Relaxed point defects in Y2Pm2O5Se (P-3m1)

Each is one defect in a periodic cell, named by the atoms that it adds and removes. Nearby atoms may have rearranged, and its site needn't be the most stable one. Unless it was free, the lattice is the bulk crystal's, which may come from another functional.

O in place of one Pm atom (O36Pm13Se7Y14, charge -1), loosely relaxed in r2SCAN:
70
Lattice="-7.6604 -6.6341 0 -9.5755 3.317 0 0 0 -12.6889" pbc="T T T"
O -9.917 -3.172 -12.582
O -5.467 -3.073 -12.572
O -9.496 2.923 -12.58
O -11.461 0.008 -12.527
Y -7.664 -4.423 -11.441
Y -11.535 -4.381 -11.338
Y -9.683 -1.17 -11.319
Y -1.766 -1.18 -11.321
Y -5.711 -1.1 -11.334
Y -13.41 -0.96 -11.325
Y -7.676 2.145 -11.336
O -9.557 -5.545 -10.894
O -15.316 -2.193 -10.891
O -7.684 -2.234 -10.862
O -11.616 -2.192 -10.684
O -3.75 -2.098 -10.703
O -9.523 0.994 -10.654
O -5.747 1.091 -10.735
O -7.663 -4.44 -9.12
O -11.478 -4.427 -9.042
O -9.599 -1.178 -9.017
O -5.773 -1.13 -9.037
O -1.833 -1.091 -9.02
O -13.462 -1.037 -9.033
O -7.66 2.228 -9.034
Pm -9.57 -5.526 -8.479
Pm -15.332 -2.207 -8.494
Pm -7.675 -2.249 -8.478
Pm -11.547 -2.203 -8.397
Pm -3.798 -2.153 -8.424
Pm -9.548 1.054 -8.383
Pm -5.744 1.1 -8.396
Se -13.395 -3.302 -6.352
Se -7.679 -0.016 -6.351
Se -3.84 -0.033 -6.361
Se -7.636 -6.535 -6.325
O -7.492 -4.322 -6.309
Se -9.522 -3.361 -6.335
Se -5.791 -3.377 -6.295
Se -11.536 0.017 -6.337
Pm -11.437 -4.457 -4.251
Pm -9.551 -1.151 -4.224
Pm -13.443 -1.117 -4.169
Pm -5.796 -1.128 -4.219
Pm -1.899 -1.064 -4.212
Pm -7.662 2.267 -4.241
O -9.567 1.093 -3.654
O -5.741 1.108 -3.663
O -11.505 -2.222 -3.642
O -3.834 -2.197 -3.623
O -9.678 -5.607 -3.533
O -15.209 -2.264 -3.517
O -7.676 -2.102 -3.538
O -11.507 -4.405 -1.919
O -9.618 -1.12 -1.856
O -5.748 -1.093 -1.896
O -7.659 2.175 -1.912
O -13.39 -1.075 -1.792
O -1.892 -1.141 -1.827
Y -9.664 -5.557 -1.373
Y -15.273 -2.287 -1.354
Y -7.66 -2.149 -1.373
Y -9.529 1.082 -1.353
Y -5.731 1.113 -1.371
Y -11.506 -2.251 -1.349
Y -3.856 -2.155 -1.338
O -7.665 -4.441 -1.061
O -3.911 0.056 -0.078
O -13.401 -3.427 -0.043
O -7.651 0.015 -0.029

O in place of one Pm atom (O36Pm13Se7Y14, charge -3), loosely relaxed in r2SCAN:
70
Lattice="-7.6604 -6.6341 0 -9.5755 3.317 0 0 0 -12.6889" pbc="T T T"
O -9.945 -3.195 -12.611
O -5.428 -3.012 -12.612
O -11.398 0.054 -12.557
O -9.501 2.957 -12.515
Y -7.688 -4.434 -11.453
Y -11.571 -4.33 -11.369
Y -9.646 -1.182 -11.322
Y -1.738 -1.164 -11.297
Y -5.727 -1.091 -11.34
Y -13.386 -0.915 -11.329
Y -7.677 2.216 -11.34
O -9.598 -5.515 -10.922
O -7.67 -2.255 -10.881
O -15.312 -2.122 -10.909
O -5.77 1.118 -10.784
O -11.596 -2.151 -10.703
O -3.734 -2.058 -10.7
O -9.488 0.975 -10.681
O -11.539 -4.391 -9.094
O -7.68 -4.429 -9.121
O -5.777 -1.089 -9.06
O -13.422 -0.995 -9.062
O -7.667 2.279 -9.07
O -9.578 -1.191 -9.039
O -1.79 -1.054 -9.027
Pm -9.617 -5.456 -8.497
Pm -15.307 -2.127 -8.486
Pm -7.658 -2.261 -8.402
Pm -11.527 -2.194 -8.358
Pm -3.81 -2.133 -8.363
Pm -9.531 1.023 -8.397
Pm -5.772 1.129 -8.426
Se -7.715 -6.601 -6.614
Se -9.572 -3.361 -6.4
Se -13.481 -3.276 -6.386
Se -5.767 -3.332 -6.397
Se -11.468 0.043 -6.364
Se -7.657 0.013 -6.374
Se -3.817 0.048 -6.388
O -7.613 -6.284 -4.854
Pm -11.51 -4.379 -4.304
Pm -9.525 -1.181 -4.29
Pm -5.772 -1.139 -4.318
Pm -13.427 -1.029 -4.276
Pm -1.82 -0.973 -4.249
Pm -7.727 2.308 -4.248
O -11.51 -2.151 -3.673
O -3.805 -2.144 -3.655
O -5.757 1.101 -3.692
O -7.644 -2.091 -3.561
O -9.578 1.03 -3.636
O -9.875 -5.573 -3.478
O -14.995 -2.287 -3.444
O -5.721 -1.074 -1.96
O -11.601 -4.316 -1.919
O -9.593 -1.135 -1.867
O -7.69 2.188 -1.878
O -1.851 -1.079 -1.828
O -13.34 -0.978 -1.795
Y -9.739 -5.485 -1.362
Y -11.506 -2.181 -1.385
Y -7.614 -2.129 -1.405
Y -3.83 -2.094 -1.388
Y -9.556 1.073 -1.359
Y -5.759 1.104 -1.428
Y -15.198 -2.239 -1.339
O -7.649 -4.422 -1.066
O -7.608 -0.05 -0.064
O -3.921 0.127 -0.132
O -13.451 -3.313 -0.021

O in place of one Pm atom (O36Pm13Se7Y14, charge -5), relaxed in r2SCAN:
70
Lattice="-7.6604 -6.6341 0 -9.5755 3.317 0 0 0 -12.6889" pbc="T T T"
O -5.62 -2.937 -12.666
O -9.232 3.169 -12.672
O -13.329 -3.37 -12.582
O -11.625 -0.371 -12.578
O -4.118 0.244 -12.62
O -10.028 -3.103 -12.548
Y -7.614 -4.353 -11.504
Y -1.828 -1.102 -11.455
Y -11.539 -4.385 -11.379
Y -5.718 -0.986 -11.369
Y -7.586 2.291 -11.393
Y -9.784 -1.206 -11.346
Y -13.378 -1.084 -11.323
O -9.48 -5.536 -10.981
O -7.729 -2.179 -10.897
O -9.562 1.049 -10.887
O -15.323 -2.094 -10.825
O -3.73 -2.127 -10.823
O -5.788 1.165 -10.651
O -11.614 -2.215 -10.561
O -11.449 -4.455 -9.054
O -7.67 -4.366 -9.131
O -9.597 -1.111 -9.055
O -5.751 -1.096 -9.09
O -1.854 -1.068 -9.116
O -7.685 2.292 -9.096
O -13.431 -1.031 -9.033
Pm -9.535 -5.51 -8.501
Pm -7.67 -2.194 -8.47
Pm -3.806 -2.161 -8.462
Pm -15.344 -2.131 -8.451
Pm -9.558 1.125 -8.494
Pm -5.751 1.135 -8.417
Pm -11.502 -2.215 -8.332
Se -7.639 -6.607 -6.491
Se -3.794 0.019 -6.459
Se -13.464 -3.281 -6.427
Se -9.54 -3.345 -6.405
Se -5.717 -3.251 -6.433
Se -11.442 0.034 -6.423
Se -7.653 0.007 -6.418
Pm -11.556 -4.356 -4.366
Pm -1.713 -0.997 -4.405
Pm -9.474 -1.224 -4.285
Pm -5.662 -1.103 -4.337
Pm -13.395 -1.024 -4.33
Pm -7.755 2.3 -4.326
O -15.12 -2.229 -3.79
O -5.777 1.132 -3.811
O -11.49 -2.129 -3.701
O -9.559 0.93 -3.747
O -3.634 -2.154 -3.649
O -7.554 -2.048 -3.557
O -2.51 0.828 -3.593
O -0.197 -0.025 -2.73
O -11.495 -4.307 -1.985
O -5.589 -1.043 -2.044
O -7.488 2.177 -1.99
O -13.531 -1.106 -1.917
O -9.553 -1.033 -1.831
Y -15.616 -2.289 -1.694
Y -9.517 -5.598 -1.572
Y -5.637 1.126 -1.46
Y -9.474 1.326 -1.509
Y -3.901 -2.292 -1.351
Y -11.523 -2.168 -1.392
Y -7.542 -1.977 -1.383
O -7.778 -4.227 -1.136
O -2.006 -1.19 -1.08
O -7.366 0.057 -0.112

O in place of one Pm atom (O36Pm13Se7Y14, charge -2, atomic moments summing to 0.7 μB), loosely relaxed in r2SCAN:
70
Lattice="-7.6604 -6.6341 0 -9.5755 3.317 0 0 0 -12.6889" pbc="T T T"
O -9.934 -3.201 -12.551
O -5.565 -3.068 -12.591
O -11.386 -0.041 -12.559
O -9.455 2.913 -12.571
Y -7.725 -4.431 -11.449
Y -11.557 -4.419 -11.314
Y -9.709 -1.191 -11.271
Y -1.721 -1.189 -11.337
Y -5.778 -1.102 -11.336
Y -13.464 -1.01 -11.331
Y -7.672 2.147 -11.3
O -9.606 -5.585 -10.955
O -15.358 -2.182 -10.895
O -7.717 -2.244 -10.857
O -3.74 -2.112 -10.821
O -11.668 -2.209 -10.684
O -5.763 1.067 -10.704
O -9.505 0.97 -10.645
O -7.775 -4.483 -9.188
O -1.805 -1.093 -9.068
O -11.512 -4.45 -9.032
O -9.648 -1.195 -8.998
O -5.774 -1.159 -9.041
O -13.515 -1.019 -9.046
O -7.661 2.221 -9.013
Pm -7.705 -2.297 -8.459
Pm -15.411 -2.183 -8.467
Pm -3.754 -2.131 -8.524
Pm -9.59 -5.537 -8.429
Pm -11.579 -2.219 -8.365
Pm -5.768 1.083 -8.385
Pm -9.545 1.052 -8.343
O -6.658 -3.831 -6.984
Se -9.644 -3.351 -6.383
Se -0.043 -0.031 -6.363
Se -13.48 -3.25 -6.328
Se -5.242 -3.081 -6.25
Se -7.64 -0.102 -6.34
Se -11.545 0.011 -6.315
Se -3.844 -0.015 -6.34
Pm -11.453 -4.428 -4.259
Pm -7.722 2.278 -4.264
Pm -9.532 -1.204 -4.244
Pm -5.788 -1.084 -4.154
Pm -1.895 -1.078 -4.203
Pm -13.432 -1.136 -4.051
O -5.768 1.149 -3.667
O -11.493 -2.207 -3.594
O -3.826 -2.201 -3.553
O -9.59 1.043 -3.641
O -9.748 -5.631 -3.501
O -15.227 -2.265 -3.473
O -7.638 -2.132 -3.527
O -11.542 -4.368 -1.909
O -9.579 -1.165 -1.853
O -5.745 -1.076 -1.873
O -7.701 2.155 -1.932
O -1.892 -1.143 -1.759
O -13.41 -1.091 -1.684
Y -7.633 -2.182 -1.36
Y -5.761 1.139 -1.371
Y -9.726 -5.55 -1.348
Y -15.334 -2.33 -1.314
Y -11.477 -2.229 -1.309
Y -3.869 -2.143 -1.287
Y -9.538 1.038 -1.35
O -7.715 -4.47 -1.086
O -3.961 0.103 -0.1
O -13.482 -3.463 -0.006
O -7.611 -0.002 -0.02

O in place of one Y atom (O36Pm14Se7Y13, charge -3), loosely relaxed in r2SCAN:
70
Lattice="-7.6604 -6.6341 0 -9.5755 3.317 0 0 0 -12.6889" pbc="T T T"
O -13.189 -3.019 -12.676
O -11.285 0.062 -12.628
O -9.515 2.858 -12.643
O -2.582 0.748 -11.714
Y -11.591 -4.128 -11.365
Y -1.696 -1.283 -11.308
Y -9.564 -1.149 -11.264
Y -5.63 -1.129 -11.296
Y -13.417 -1.048 -11.257
Y -7.72 2.213 -11.277
O -5.744 1.172 -10.856
O -9.201 -5.306 -10.777
O -7.593 -1.941 -10.779
O -15.079 -2.355 -10.73
O -3.706 -2.164 -10.682
O -11.498 -2.08 -10.599
O -9.46 0.994 -10.595
O -11.458 -4.393 -9.07
O -5.641 -1.056 -8.997
O -1.809 -1.058 -9.006
O -7.641 2.177 -8.969
O -9.574 -1.145 -8.918
O -13.399 -1.027 -8.931
O -7.623 -4.404 -8.825
Pm -15.321 -2.196 -8.472
Pm -7.606 -2.22 -8.51
Pm -9.499 -5.471 -8.428
Pm -3.754 -2.152 -8.368
Pm -5.699 1.135 -8.446
Pm -11.49 -2.188 -8.317
Pm -9.522 1.082 -8.311
Se -17.208 -3.309 -6.289
Se -13.407 -3.337 -6.319
Se -9.568 -3.328 -6.317
Se -5.729 -3.319 -6.342
Se -11.482 0.044 -6.3
Se -7.613 0.015 -6.335
Se -3.797 0.045 -6.329
Pm -5.791 -1.15 -4.354
Pm -13.398 -1.087 -4.309
Pm -9.58 -1.095 -4.327
Pm -11.474 -4.451 -4.226
Pm -7.655 -4.427 -4.249
Pm -1.897 -1.059 -4.224
Pm -7.626 2.266 -4.223
O -11.491 -2.25 -3.704
O -7.747 -2.264 -3.686
O -3.826 -2.168 -3.711
O -5.741 1.057 -3.667
O -9.538 1.158 -3.66
O -9.544 -5.495 -3.591
O -15.313 -2.15 -3.601
O -5.924 -1.244 -2.101
O -9.599 -1.088 -2.052
O -13.356 -1.068 -2.032
O -1.938 -1.042 -1.878
O -7.552 2.32 -1.889
O -11.487 -4.495 -1.844
O -7.645 -4.42 -1.791
Y -11.49 -2.19 -1.417
Y -3.927 -2.165 -1.422
Y -5.796 0.916 -1.409
Y -9.521 1.105 -1.375
Y -7.803 -2.184 -1.325
Y -15.221 -2.078 -1.256
Y -9.515 -5.504 -1.231
O -4.346 -0.304 -0.257
O -7.728 -0.004 -0.209
O -9.854 -2.993 -0.052
O -5.328 -3.303 -0.043

O in place of one Y atom (O36Pm14Se7Y13, charge -5), loosely relaxed in r2SCAN:
70
Lattice="-7.6604 -6.6341 0 -9.5755 3.317 0 0 0 -12.6889" pbc="T T T"
O -7.699 -4.438 -12.618
O -10.051 -3.109 -12.625
O -5.37 -3.006 -12.629
O -9.486 2.811 -12.632
O -11.491 0.001 -12.492
Y -11.586 -4.353 -11.289
Y -9.763 -1.181 -11.279
Y -1.757 -1.215 -11.285
Y -5.637 -1.045 -11.287
Y -13.383 -0.904 -11.283
Y -7.664 2.08 -11.287
O -9.91 -5.749 -10.886
O -14.977 -2.383 -10.923
O -7.688 -1.825 -10.905
O -11.641 -2.178 -10.612
O -3.735 -2.099 -10.621
O -9.532 0.971 -10.615
O -5.741 1.107 -10.624
O -11.508 -4.385 -8.969
O -7.664 -4.424 -8.982
O -9.653 -1.194 -8.974
O -5.713 -1.106 -8.972
O -1.804 -1.13 -8.973
O -13.453 -0.996 -8.979
O -7.68 2.182 -8.975
Pm -9.553 -5.514 -8.582
Pm -15.352 -2.196 -8.591
Pm -7.664 -2.244 -8.587
Pm -11.571 -2.205 -8.314
Pm -3.791 -2.149 -8.319
Pm -9.545 1.038 -8.316
Pm -5.744 1.107 -8.333
Se -9.606 -3.304 -6.398
Se -5.726 -3.305 -6.401
Se -9.581 3.286 -6.4
Se -13.443 -3.295 -6.343
Se -11.488 0.003 -6.263
Se -7.671 -0.037 -6.346
Se -3.782 0.017 -6.339
Pm -7.656 -4.421 -4.455
Pm -11.44 -4.458 -4.273
Pm -5.805 -1.128 -4.273
Pm -7.652 2.272 -4.272
Pm -13.447 -1.094 -4.184
Pm -9.566 -1.146 -4.189
Pm -1.885 -1.079 -4.188
O -9.538 -5.548 -3.767
O -15.318 -2.178 -3.819
O -7.695 -2.23 -3.813
O -5.74 1.108 -3.685
O -11.527 -2.233 -3.649
O -3.83 -2.171 -3.648
O -9.545 1.087 -3.649
O -7.638 -4.417 -2.245
O -11.339 -4.498 -1.99
O -5.891 -1.194 -1.993
O -7.664 2.374 -1.991
O -9.54 -1.163 -1.834
O -13.475 -1.104 -1.819
O -1.884 -1.043 -1.822
Y -11.572 -2.333 -1.371
Y -3.914 -2.081 -1.372
Y -9.419 1.099 -1.372
Y -5.749 1.106 -1.383
Y -9.346 -5.373 -1.052
Y -7.647 -2.516 -0.954
Y -15.606 -2.086 -0.939
O -13.163 -3.591 -0.106
O -4.181 -0.076 -0.11
O -7.547 0.331 -0.101

O in place of one Y atom (O36Pm14Se7Y13, charge -4, atomic moments summing to 0.9 μB), loosely relaxed in r2SCAN:
70
Lattice="-7.6604 -6.6341 0 -9.5755 3.317 0 0 0 -12.6889" pbc="T T T"
O -10.119 -3.14 -12.608
O -5.37 -2.929 -12.63
O -11.5 -0.005 -12.59
O -9.427 2.783 -12.632
Y -11.579 -4.35 -11.286
Y -9.74 -1.214 -11.272
Y -1.75 -1.182 -11.274
Y -5.649 -1.056 -11.289
Y -13.422 -0.913 -11.275
Y -7.669 2.09 -11.286
O -9.872 -5.717 -10.853
O -15.016 -2.37 -10.881
O -7.682 -1.858 -10.856
O -11.665 -2.157 -10.615
O -3.712 -2.092 -10.63
O -9.543 0.945 -10.628
O -5.741 1.105 -10.649
O -11.515 -4.377 -8.968
O -7.663 -4.42 -8.966
O -9.656 -1.211 -8.964
O -5.7 -1.106 -8.972
O -1.792 -1.118 -8.966
O -13.47 -0.987 -8.969
O -7.688 2.171 -8.976
Pm -9.553 -5.504 -8.572
Pm -15.358 -2.201 -8.583
Pm -7.658 -2.242 -8.574
Pm -5.748 1.107 -8.357
Pm -11.582 -2.196 -8.326
Pm -3.779 -2.146 -8.332
Pm -9.55 1.024 -8.331
Se -9.592 -3.301 -6.352
Se -5.724 -3.305 -6.354
Se -9.578 3.307 -6.359
Se -13.457 -3.302 -6.319
Se -7.64 -0.056 -6.319
Se -11.502 -0.009 -6.257
Se -3.8 0.031 -6.321
Pm -7.659 -4.422 -4.38
Pm -11.46 -4.429 -4.287
Pm -5.768 -1.124 -4.284
Pm -7.661 2.242 -4.286
Pm -9.561 -1.151 -4.194
Pm -13.452 -1.1 -4.19
Pm -1.885 -1.079 -4.199
O -9.55 -5.526 -3.664
O -15.341 -2.197 -3.686
O -7.665 -2.24 -3.671
O -5.739 1.107 -3.695
O -11.528 -2.201 -3.632
O -3.806 -2.187 -3.633
O -9.563 1.07 -3.638
O -7.644 -4.429 -2.115
O -11.402 -4.463 -2.01
O -5.826 -1.156 -2.012
O -7.662 2.306 -2.011
O -9.509 -1.189 -1.834
O -13.519 -1.119 -1.822
O -1.87 -1.015 -1.834
Y -9.45 1.07 -1.352
Y -5.742 1.107 -1.389
Y -11.584 -2.289 -1.345
Y -3.862 -2.098 -1.348
Y -9.522 -5.417 -1.198
Y -7.578 -2.333 -1.165
Y -15.479 -2.229 -1.133
O -7.697 -4.426 -0.08
O -13.264 -3.543 -0.128
O -4.074 -0.014 -0.137
O -7.534 0.227 -0.127

Se in place of one Pm atom (O35Pm13Se8Y14, charge +1), loosely relaxed in r2SCAN:
70
Lattice="-7.6604 -6.6341 0 -9.5755 3.317 0 0 0 -12.6889" pbc="T T T"
O -11.566 0.161 -12.657
O -9.942 -3.22 -12.631
O -5.406 -3.009 -12.607
O -9.595 2.933 -12.608
Y -7.666 -4.448 -11.422
Y -11.559 -4.367 -11.347
Y -9.651 -1.204 -11.344
Y -1.821 -1.167 -11.307
Y -5.673 -1.071 -11.336
Y -13.417 -0.885 -11.341
Y -7.724 2.092 -11.348
O -15.305 -2.209 -10.964
O -9.571 -5.527 -10.878
O -7.677 -2.257 -10.889
O -11.623 -2.137 -10.74
O -9.565 0.949 -10.687
O -5.772 1.13 -10.728
O -3.759 -2.087 -10.628
O -7.662 -4.448 -9.065
O -11.487 -4.388 -9.031
O -9.599 -1.23 -9.022
O -5.761 -1.102 -9.018
O -1.83 -1.088 -8.977
O -13.48 -1.028 -9.033
O -7.722 2.216 -9.033
Pm -9.593 -5.523 -8.515
Pm -15.324 -2.214 -8.522
Pm -7.636 -2.232 -8.495
Pm -11.593 -2.18 -8.448
Pm -3.809 -2.154 -8.358
Pm -9.573 0.996 -8.409
Pm -5.768 1.121 -8.395
Se -13.417 -3.299 -6.356
Se -7.661 -6.495 -6.27
Se -9.446 -3.383 -6.265
Se -5.873 -3.4 -6.312
Se -11.488 -0.026 -6.326
Se -7.698 0.003 -6.345
Se -3.818 0.013 -6.346
Se -7.797 -4.496 -4.867
Pm -11.483 -4.438 -4.323
Pm -5.807 -1.154 -4.29
Pm -1.908 -1.088 -4.285
Pm -13.486 -1.107 -4.244
Pm -9.581 -1.141 -4.205
Pm -7.676 2.236 -4.246
O -9.289 -5.364 -3.75
O -11.536 -2.239 -3.681
O -3.832 -2.198 -3.692
O -9.597 1.092 -3.669
O -5.751 1.105 -3.701
O -7.706 -2.323 -3.605
O -15.424 -2.184 -3.603
O -11.407 -4.512 -2.053
O -5.784 -1.1 -1.99
O -1.923 -0.996 -1.994
O -13.431 -1.112 -1.891
O -9.604 -1.12 -1.865
O -7.669 2.204 -1.931
Y -9.577 -5.51 -1.35
Y -15.27 -2.272 -1.37
Y -11.539 -2.319 -1.397
Y -3.837 -2.152 -1.392
Y -7.635 -2.145 -1.361
Y -9.605 1.114 -1.376
Y -5.72 1.1 -1.411
O -7.622 -4.417 -1.051
O -13.28 -3.471 -0.167
O -3.916 0.028 -0.062
O -7.636 0.018 -0.031

Se in place of one Pm atom (O35Pm13Se8Y14, charge -1), loosely relaxed in r2SCAN:
70
Lattice="-7.6604 -6.6341 0 -9.5755 3.317 0 0 0 -12.6889" pbc="T T T"
O -13.366 -3.312 -12.649
O -9.59 -3.339 -12.601
Y -11.446 -4.41 -11.318
Y -7.696 -4.41 -11.327
Y -13.377 -1.18 -11.336
Y -9.575 -1.123 -11.317
Y -5.82 -1.137 -11.315
Y -1.947 -1.114 -11.328
Y -7.582 2.256 -11.336
O -3.876 -2.261 -10.915
O -9.526 1.18 -10.904
O -15.305 -2.211 -10.797
O -11.485 -2.218 -10.762
O -5.728 1.075 -10.847
O -9.598 -5.572 -10.745
O -7.678 -2.199 -10.708
O -11.492 -4.43 -9.053
O -1.932 -1.166 -9.094
O -13.395 -1.118 -9.077
O -9.587 -1.076 -9.057
O -5.729 -1.104 -9.067
O -7.618 2.206 -9.088
O -7.663 -4.439 -9.042
Pm -9.562 -5.564 -8.394
Pm -15.328 -2.205 -8.377
Pm -11.486 -2.215 -8.389
Pm -7.66 -2.225 -8.367
Pm -3.85 -2.249 -8.408
Pm -9.557 1.127 -8.42
Pm -5.73 1.097 -8.408
Se -9.585 -3.352 -6.412
Se -13.403 -3.328 -6.354
Se -5.743 -3.312 -6.396
Se -11.477 -0.026 -6.369
Se -7.653 -0.003 -6.361
Se -3.801 0 -6.363
Se -9.563 3.303 -6.398
Pm -11.468 -4.375 -4.284
Pm -9.584 -1.194 -4.315
Pm -13.518 -1.095 -4.297
Pm -5.685 -1.091 -4.342
Pm -1.839 -1.146 -4.345
Pm -7.683 2.244 -4.284
Se -8.383 -4.015 -3.868
O -11.589 -2.157 -3.653
O -7.543 -2.153 -3.653
O -3.788 -2.191 -3.657
O -9.612 -5.647 -3.626
O -9.546 1.03 -3.648
O -5.747 1.135 -3.647
O -15.179 -2.331 -3.535
O -7.813 -4.335 -2.097
O -11.498 -4.395 -1.908
O -9.581 -1.165 -1.942
O -1.857 -1.171 -1.903
O -5.672 -1.068 -1.913
O -13.439 -1.039 -1.782
O -7.697 2.155 -1.755
Y -15.407 -2.182 -1.411
Y -11.516 -2.194 -1.389
Y -3.785 -2.166 -1.4
Y -7.6 -2.138 -1.356
Y -9.585 0.99 -1.386
Y -5.724 1.124 -1.392
Y -9.617 -5.6 -1.332
O -7.729 -6.316 -0.094
O -6.052 -3.348 -0.077
O -3.695 0.008 -0.063
O -7.628 -0.182 -0.025
O -11.384 -0.061 -0.002

Se in place of one Pm atom (O35Pm13Se8Y14, charge -3), loosely relaxed in r2SCAN:
70
Lattice="-7.6604 -6.6341 0 -9.5755 3.317 0 0 0 -12.6889" pbc="T T T"
O -5.365 -2.991 -12.582
O -11.452 0.097 -12.578
O -9.517 2.84 -12.588
Y -7.629 -4.464 -11.377
Y -11.514 -4.401 -11.397
Y -1.773 -1.173 -11.302
Y -9.625 -1.14 -11.336
Y -5.721 -1.13 -11.337
Y -13.387 -0.906 -11.342
Y -7.727 2.124 -11.339
O -15.272 -2.216 -10.956
O -9.536 -5.533 -10.898
O -7.664 -2.285 -10.866
O -11.594 -2.191 -10.798
O -5.771 1.087 -10.847
O -3.751 -2.075 -10.676
O -9.533 1.003 -10.634
O -11.515 -4.455 -9.142
O -7.634 -4.461 -9.063
O -9.595 -1.162 -9.075
O -5.778 -1.098 -9.073
O -13.466 -1.03 -9.086
O -7.651 2.232 -9.071
O -1.851 -1.095 -9.019
Pm -11.541 -2.218 -8.474
Pm -5.758 1.104 -8.458
Pm -9.561 -5.519 -8.445
Pm -7.679 -2.255 -8.428
Pm -15.322 -2.197 -8.414
Pm -3.836 -2.172 -8.363
Pm -9.56 1.081 -8.336
Se -9.678 -3.293 -6.6
Se -7.658 -6.606 -6.387
Se -13.434 -3.312 -6.403
Se -5.792 -3.31 -6.393
Se -11.512 -0.034 -6.378
Se -7.655 -0.032 -6.382
Se -3.816 0.027 -6.397
Pm -11.419 -4.364 -4.4
Pm -9.601 -1.217 -4.349
Pm -13.54 -1.085 -4.292
Pm -5.726 -1.097 -4.336
Pm -1.858 -1.132 -4.343
Pm -7.689 2.231 -4.314
Se -8.501 -3.939 -3.662
O -11.612 -2.162 -3.732
O -3.821 -2.178 -3.682
O -9.575 1.036 -3.71
O -5.713 1.13 -3.739
O -9.667 -5.662 -3.637
O -7.6 -2.055 -3.58
O -15.162 -2.348 -3.5
O -11.481 -4.42 -2.045
O -9.641 -1.135 -1.956
O -5.755 -1.073 -1.933
O -1.875 -1.098 -1.933
O -7.659 2.086 -1.924
O -13.384 -1.044 -1.833
Y -5.673 1.127 -1.467
Y -9.605 -5.489 -1.4
Y -11.502 -2.274 -1.448
Y -7.715 -2.188 -1.356
Y -3.828 -2.128 -1.397
Y -9.582 1.053 -1.404
Y -15.184 -2.352 -1.345
O -7.5 -4.511 -0.876
O -13.353 -3.448 -0.182
O -3.821 0.124 -0.133
O -9.88 -3.213 -0.014
O -7.812 -0.142 -0.005

Se in place of one Pm atom (O35Pm13Se8Y14, charge -5), loosely relaxed in r2SCAN:
70
Lattice="-7.6604 -6.6341 0 -9.5755 3.317 0 0 0 -12.6889" pbc="T T T"
O -13.373 -3.055 -12.616
O -5.241 -3.074 -12.597
O -9.81 -3.05 -12.609
O -11.305 -0.032 -12.556
O -9.471 2.914 -12.577
Y -7.666 -4.403 -11.434
Y -11.516 -4.239 -11.423
Y -5.602 -1.152 -11.404
Y -7.658 2.258 -11.377
Y -1.713 -1.213 -11.344
Y -9.535 -1.123 -11.333
Y -13.355 -1 -11.335
O -9.578 -5.525 -11.037
O -15.342 -2.147 -10.855
O -5.731 1.133 -10.931
O -7.558 -2.254 -10.84
O -11.503 -2.154 -10.675
O -3.67 -2.109 -10.688
O -9.445 1.053 -10.662
O -11.464 -4.415 -9.159
O -7.663 -4.421 -9.088
O -5.693 -1.071 -9.115
O -1.796 -1.062 -9.078
O -13.42 -1.049 -9.053
O -7.573 2.27 -9.11
O -9.514 -1.13 -9.044
Pm -9.536 -5.499 -8.482
Pm -5.701 1.127 -8.521
Pm -15.322 -2.165 -8.42
Pm -11.466 -2.187 -8.397
Pm -7.611 -2.226 -8.427
Pm -3.774 -2.169 -8.396
Pm -9.488 1.119 -8.378
Se -9.588 -3.297 -6.509
Se -3.767 0.061 -6.451
Se -9.56 3.312 -6.488
Se -13.393 -3.343 -6.424
Se -5.724 -3.289 -6.414
Se -7.571 0.028 -6.433
Se -11.438 0.051 -6.393
Pm -13.408 -1.152 -4.352
Pm -9.519 -1.169 -4.376
Pm -11.432 -4.485 -4.264
Pm -5.623 -1.042 -4.303
Pm -7.764 2.329 -4.321
Pm -1.94 -0.998 -4.226
O -3.784 -2.338 -3.767
O -5.891 1.222 -3.778
Se -8.627 -4.935 -3.681
O -11.489 -2.24 -3.713
O -7.585 -1.884 -3.663
O -9.579 1.099 -3.692
O -15.077 -2.295 -3.52
O -3.65 0.146 -3.05
O -9.625 -1.11 -2.039
O -5.81 -1.169 -1.906
O -13.323 -1.009 -1.919
O -1.789 -1.202 -1.778
O -7.556 2.178 -1.814
O -11.539 -4.272 -1.736
Y -5.602 0.995 -1.571
Y -7.748 -2.186 -1.509
Y -3.835 -2.089 -1.506
Y -15.172 -2.211 -1.378
Y -11.473 -2.105 -1.405
Y -9.455 1.052 -1.395
Y -9.781 -5.659 -1.344
O -7.5 -4.382 -0.924
O -7.825 -0.177 -0.087
O -3.927 -0.05 -0.122
